Relaxed structures from a DFT study of CHNH2 adsorbed on Si-terminated NiSi2(111)

They can include metastable forms and reference structures, such as a clean host or a free molecule. Learned potentials proposed many of the starting structures, and made any amorphous part.

A slab (CH3NNi36Si72), relaxed in rev-vdW-DF2 with the first 54 atoms held:
113
Lattice="11.5344 0 0 -5.7672 9.9891 0 0 0 27.5" pbc="T T F"
Si 0 2.22 6
Si 3.845 2.22 6
Si 7.69 2.22 6
Si -1.922 5.55 6
Si 1.922 5.55 6
Si 5.767 5.55 6
Si -3.845 8.879 6
Si 0 8.879 6
Si 3.845 8.879 6
Ni 1.922 1.11 6.785
Ni 5.767 1.11 6.785
Ni 9.612 1.11 6.785
Ni 0 4.44 6.785
Ni 3.845 4.44 6.785
Ni 7.69 4.44 6.785
Ni -1.922 7.769 6.785
Ni 1.922 7.769 6.785
Ni 5.767 7.769 6.785
Si 0 0 7.57
Si 3.845 0 7.57
Si 7.69 0 7.57
Si -1.922 3.33 7.57
Si 1.922 3.33 7.57
Si 5.767 3.33 7.57
Si -3.845 6.659 7.57
Si 0 6.659 7.57
Si 3.845 6.659 7.57
Si 1.922 1.11 9.139
Si 5.767 1.11 9.139
Si 9.612 1.11 9.139
Si 0 4.44 9.139
Si 3.845 4.44 9.139
Si 7.69 4.44 9.139
Si -1.922 7.769 9.139
Si 1.922 7.769 9.139
Si 5.767 7.769 9.139
Ni 0 0 9.924
Ni 3.845 0 9.924
Ni 7.69 0 9.924
Ni -1.922 3.33 9.924
Ni 1.922 3.33 9.924
Ni 5.767 3.33 9.924
Ni -3.845 6.659 9.924
Ni 0 6.659 9.924
Ni 3.845 6.659 9.924
Si 0 2.22 10.709
Si 3.845 2.22 10.709
Si 7.69 2.22 10.709
Si -1.922 5.55 10.709
Si 1.922 5.55 10.709
Si 5.767 5.55 10.709
Si -3.845 8.879 10.709
Si 0 8.879 10.709
Si 3.845 8.879 10.709
Si -1.887 3.313 12.273
Si 1.955 3.311 12.275
Si 5.801 3.309 12.27
Si -3.811 6.643 12.277
Si 0.033 6.643 12.273
Si 3.876 6.641 12.27
Si -5.729 9.972 12.276
Si -1.888 9.969 12.275
Si 1.958 9.971 12.269
Ni 0.033 2.201 13.067
Ni 3.884 2.2 13.061
Ni 7.728 2.198 13.061
Ni -1.884 5.531 13.067
Ni 1.956 5.533 13.063
Ni 5.797 5.527 13.052
Ni -3.804 8.859 13.075
Ni 0.042 8.862 13.064
Ni 3.884 8.861 13.059
Si 3.876 4.415 13.849
Si 7.727 4.419 13.831
Si 5.806 7.747 13.839
Si 1.967 7.75 13.847
Si 1.963 1.094 13.856
Si 5.807 1.091 13.851
Si 9.65 1.088 13.852
Si 0.041 4.42 13.855
Si -1.876 7.75 13.85
Si 3.902 2.183 15.444
Si 7.751 2.201 15.439
Si 1.971 5.529 15.444
Si 5.775 5.494 15.427
Si 0.061 8.855 15.443
Si 3.91 8.852 15.437
Si 0.053 2.188 15.451
Si -1.853 5.52 15.451
Si -3.784 8.86 15.465
Ni 7.736 4.422 16.124
Ni 5.822 7.729 16.134
Ni -1.849 7.751 16.149
Ni 1.978 1.081 16.166
Ni 5.833 1.091 16.157
Ni 9.671 1.081 16.159
Ni 0.057 4.41 16.163
Ni 3.874 4.397 16.162
Ni 1.991 7.749 16.152
Si -3.812 6.624 16.837
Si -1.885 3.304 16.902
Si 1.968 3.294 16.872
Si 5.828 3.32 16.896
Si 0.077 6.639 16.905
Si 3.912 6.629 16.897
Si -5.718 9.946 16.91
Si -1.851 9.968 16.907
Si 1.982 9.964 16.864
C -3.197 6.907 18.559
H -2.567 5.008 18.969
H -3.251 7.91 18.999
N -2.657 5.966 19.328
H -2.164 6.188 20.189

A slab (CH3NNi36Si72), relaxed in rev-vdW-DF2 with the first 54 atoms held:
113
Lattice="11.5344 0 0 -5.7672 9.9891 0 0 0 27.5" pbc="T T F"
Si 0 2.22 6
Si 3.845 2.22 6
Si 7.69 2.22 6
Si -1.922 5.55 6
Si 1.922 5.55 6
Si 5.767 5.55 6
Si -3.845 8.879 6
Si 0 8.879 6
Si 3.845 8.879 6
Ni 1.922 1.11 6.785
Ni 5.767 1.11 6.785
Ni 9.612 1.11 6.785
Ni 0 4.44 6.785
Ni 3.845 4.44 6.785
Ni 7.69 4.44 6.785
Ni -1.922 7.769 6.785
Ni 1.922 7.769 6.785
Ni 5.767 7.769 6.785
Si 0 0 7.57
Si 3.845 0 7.57
Si 7.69 0 7.57
Si -1.922 3.33 7.57
Si 1.922 3.33 7.57
Si 5.767 3.33 7.57
Si -3.845 6.659 7.57
Si 0 6.659 7.57
Si 3.845 6.659 7.57
Si 1.922 1.11 9.139
Si 5.767 1.11 9.139
Si 9.612 1.11 9.139
Si 0 4.44 9.139
Si 3.845 4.44 9.139
Si 7.69 4.44 9.139
Si -1.922 7.769 9.139
Si 1.922 7.769 9.139
Si 5.767 7.769 9.139
Ni 0 0 9.924
Ni 3.845 0 9.924
Ni 7.69 0 9.924
Ni -1.922 3.33 9.924
Ni 1.922 3.33 9.924
Ni 5.767 3.33 9.924
Ni -3.845 6.659 9.924
Ni 0 6.659 9.924
Ni 3.845 6.659 9.924
Si 0 2.22 10.709
Si 3.845 2.22 10.709
Si 7.69 2.22 10.709
Si -1.922 5.55 10.709
Si 1.922 5.55 10.709
Si 5.767 5.55 10.709
Si -3.845 8.879 10.709
Si 0 8.879 10.709
Si 3.845 8.879 10.709
Si -1.889 3.31 12.273
Si 1.952 3.309 12.274
Si 5.799 3.311 12.275
Si -3.812 6.636 12.273
Si 0.032 6.638 12.276
Si 3.876 6.634 12.275
Si -5.738 9.967 12.269
Si -1.891 9.97 12.27
Si 1.956 9.97 12.27
Ni 0.033 2.192 13.064
Ni 3.877 2.197 13.061
Ni 7.728 2.198 13.062
Ni -1.888 5.526 13.068
Ni 1.954 5.525 13.073
Ni 5.804 5.529 13.067
Ni -3.814 8.858 13.061
Ni 0.035 8.865 13.053
Ni 3.878 8.853 13.059
Si 5.804 1.095 13.849
Si 9.646 1.08 13.848
Si -1.885 7.748 13.831
Si 1.957 7.745 13.839
Si 1.959 1.085 13.851
Si 0.036 4.409 13.851
Si 3.884 4.413 13.853
Si 7.726 4.413 13.856
Si 5.802 7.746 13.852
Si 0.054 2.178 15.442
Si 3.892 2.186 15.442
Si 7.755 2.189 15.446
Si -3.785 8.835 15.439
Si 3.894 8.835 15.437
Si 0.055 8.9 15.427
Si -1.875 5.502 15.454
Si 1.982 5.508 15.462
Si 5.821 5.52 15.45
Ni 0.059 4.384 16.149
Ni -1.853 7.738 16.123
Ni 1.968 7.74 16.136
Ni 1.98 1.063 16.157
Ni 5.824 1.106 16.161
Ni 9.667 1.059 16.152
Ni 3.899 4.405 16.162
Ni 7.743 4.407 16.165
Ni 5.82 7.733 16.159
Si 0.06 6.648 16.841
Si -1.872 3.272 16.911
Si 1.975 3.277 16.901
Si 5.818 3.308 16.872
Si -3.78 6.642 16.903
Si 3.889 6.636 16.908
Si -5.713 9.95 16.864
Si -1.857 9.942 16.896
Si 1.967 9.944 16.896
C -0.009 5.958 18.556
H 0.891 5.518 19.001
H -1.981 6.319 18.954
N -1.101 5.932 19.316
H -1.152 5.382 20.17

A slab (CH3NNi36Si72), relaxed in rev-vdW-DF2 with the first 54 atoms held:
113
Lattice="11.5344 0 0 -5.7672 9.9891 0 0 0 27.5" pbc="T T F"
Si 0 2.22 6
Si 3.845 2.22 6
Si 7.69 2.22 6
Si -1.922 5.55 6
Si 1.922 5.55 6
Si 5.767 5.55 6
Si -3.845 8.879 6
Si 0 8.879 6
Si 3.845 8.879 6
Ni 1.922 1.11 6.785
Ni 5.767 1.11 6.785
Ni 9.612 1.11 6.785
Ni 0 4.44 6.785
Ni 3.845 4.44 6.785
Ni 7.69 4.44 6.785
Ni -1.922 7.769 6.785
Ni 1.922 7.769 6.785
Ni 5.767 7.769 6.785
Si 0 0 7.57
Si 3.845 0 7.57
Si 7.69 0 7.57
Si -1.922 3.33 7.57
Si 1.922 3.33 7.57
Si 5.767 3.33 7.57
Si -3.845 6.659 7.57
Si 0 6.659 7.57
Si 3.845 6.659 7.57
Si 1.922 1.11 9.139
Si 5.767 1.11 9.139
Si 9.612 1.11 9.139
Si 0 4.44 9.139
Si 3.845 4.44 9.139
Si 7.69 4.44 9.139
Si -1.922 7.769 9.139
Si 1.922 7.769 9.139
Si 5.767 7.769 9.139
Ni 0 0 9.924
Ni 3.845 0 9.924
Ni 7.69 0 9.924
Ni -1.922 3.33 9.924
Ni 1.922 3.33 9.924
Ni 5.767 3.33 9.924
Ni -3.845 6.659 9.924
Ni 0 6.659 9.924
Ni 3.845 6.659 9.924
Si 0 2.22 10.709
Si 3.845 2.22 10.709
Si 7.69 2.22 10.709
Si -1.922 5.55 10.709
Si 1.922 5.55 10.709
Si 5.767 5.55 10.709
Si -3.845 8.879 10.709
Si 0 8.879 10.709
Si 3.845 8.879 10.709
Si -1.888 3.312 12.276
Si 1.956 3.314 12.274
Si 5.799 3.312 12.27
Si -3.808 6.642 12.274
Si 0.034 6.64 12.274
Si 3.879 6.644 12.269
Si -5.73 9.975 12.275
Si -1.89 9.97 12.275
Si 1.956 9.969 12.27
Ni 0.037 2.204 13.073
Ni 3.881 2.203 13.061
Ni 7.72 2.196 13.053
Ni -1.884 5.531 13.068
Ni 1.963 5.534 13.064
Ni 5.802 5.533 13.061
Ni -3.809 8.857 13.067
Ni 0.038 8.857 13.062
Ni 3.885 8.863 13.059
Si 5.799 1.085 13.849
Si 9.65 1.091 13.839
Si 7.727 4.417 13.831
Si 1.966 7.754 13.848
Si 1.965 1.088 13.853
Si 0.045 4.424 13.851
Si 3.884 4.42 13.851
Si 5.805 7.75 13.852
Si -1.881 7.751 13.856
Si 3.898 2.195 15.442
Si 7.7 2.16 15.427
Si 1.986 5.523 15.442
Si 5.836 5.519 15.439
Si 0.06 8.836 15.446
Si 3.908 8.857 15.437
Si 0.066 2.188 15.461
Si -1.857 5.531 15.454
Si -3.792 8.847 15.45
Ni 9.66 1.083 16.134
Ni 0.078 4.415 16.149
Ni 7.752 4.394 16.124
Ni 1.98 1.08 16.162
Ni 5.8 1.062 16.161
Ni 3.915 4.412 16.157
Ni -1.867 7.739 16.165
Ni 1.994 7.746 16.152
Ni 5.826 7.74 16.159
Si -1.881 3.281 16.84
Si 1.994 3.31 16.901
Si 5.841 3.295 16.896
Si -3.796 6.611 16.904
Si 0.075 6.643 16.911
Si 3.906 6.631 16.864
Si -5.724 9.961 16.907
Si -1.878 9.955 16.872
Si 1.984 9.972 16.896
C -1.316 3.683 18.555
H -0.485 3.121 18.998
H -2.614 5.208 18.96
N -1.838 4.639 19.318
H -1.387 4.955 20.173

A slab (CH3NNi36Si72), relaxed in rev-vdW-DF2 with the first 54 atoms held:
113
Lattice="11.5344 0 0 -5.7672 9.9891 0 0 0 27.5" pbc="T T F"
Si 0 2.22 6
Si 3.845 2.22 6
Si 7.69 2.22 6
Si -1.922 5.55 6
Si 1.922 5.55 6
Si 5.767 5.55 6
Si -3.845 8.879 6
Si 0 8.879 6
Si 3.845 8.879 6
Ni 1.922 1.11 6.785
Ni 5.767 1.11 6.785
Ni 9.612 1.11 6.785
Ni 0 4.44 6.785
Ni 3.845 4.44 6.785
Ni 7.69 4.44 6.785
Ni -1.922 7.769 6.785
Ni 1.922 7.769 6.785
Ni 5.767 7.769 6.785
Si 0 0 7.57
Si 3.845 0 7.57
Si 7.69 0 7.57
Si -1.922 3.33 7.57
Si 1.922 3.33 7.57
Si 5.767 3.33 7.57
Si -3.845 6.659 7.57
Si 0 6.659 7.57
Si 3.845 6.659 7.57
Si 1.922 1.11 9.139
Si 5.767 1.11 9.139
Si 9.612 1.11 9.139
Si 0 4.44 9.139
Si 3.845 4.44 9.139
Si 7.69 4.44 9.139
Si -1.922 7.769 9.139
Si 1.922 7.769 9.139
Si 5.767 7.769 9.139
Ni 0 0 9.924
Ni 3.845 0 9.924
Ni 7.69 0 9.924
Ni -1.922 3.33 9.924
Ni 1.922 3.33 9.924
Ni 5.767 3.33 9.924
Ni -3.845 6.659 9.924
Ni 0 6.659 9.924
Ni 3.845 6.659 9.924
Si 0 2.22 10.709
Si 3.845 2.22 10.709
Si 7.69 2.22 10.709
Si -1.922 5.55 10.709
Si 1.922 5.55 10.709
Si 5.767 5.55 10.709
Si -3.845 8.879 10.709
Si 0 8.879 10.709
Si 3.845 8.879 10.709
Si -1.887 3.302 12.276
Si 1.956 3.314 12.278
Si 5.792 3.314 12.27
Si -3.814 6.635 12.27
Si 0.036 6.639 12.276
Si 3.877 6.661 12.275
Si -5.74 9.972 12.279
Si -1.895 9.968 12.269
Si 1.952 9.971 12.268
Ni 7.716 2.197 13.045
Ni 0.031 8.862 13.048
Ni 0.038 2.198 13.067
Ni 3.88 2.194 13.06
Ni -1.885 5.522 13.064
Ni 1.972 5.542 13.058
Ni 5.795 5.537 13.062
Ni -3.814 8.845 13.06
Ni 3.866 8.882 13.098
Si 1.959 1.075 13.843
Si 0.058 4.418 13.845
Si 7.719 4.417 13.829
Si -1.887 7.747 13.844
Si 5.805 1.088 13.851
Si 9.643 1.117 13.9
Si 3.88 4.416 13.853
Si 1.949 7.753 13.878
Si 5.791 7.756 13.861
Si 3.888 2.186 15.433
Si 7.709 2.18 15.422
Si -1.858 5.505 15.416
Si 1.993 5.529 15.437
Si 5.809 5.534 15.443
Si -3.8 8.806 15.445
Si 0.037 8.893 15.419
Si 0.08 2.164 15.456
Si 3.861 8.868 15.487
Ni 1.987 1.021 16.143
Ni 0.111 4.374 16.134
Ni 7.734 4.41 16.12
Ni 5.803 1.095 16.166
Ni 9.647 1.127 16.23
Ni 3.901 4.411 16.159
Ni -1.858 7.703 16.157
Ni 1.919 7.736 16.2
Ni 5.786 7.746 16.168
Si 2.026 3.227 16.913
Si 5.826 3.312 16.878
Si -1.886 3.38 16.908
Si -3.814 6.629 16.913
Si 3.867 6.63 16.923
Si -1.862 9.925 16.884
Si -5.727 9.961 16.909
Si 1.947 9.965 16.919
Si 0.01 6.632 16.97
C -0.091 5.113 18.056
N -1.376 4.537 18.538
H -2.127 5.242 18.65
H 0.729 4.912 18.754
H -1.268 4.042 19.431
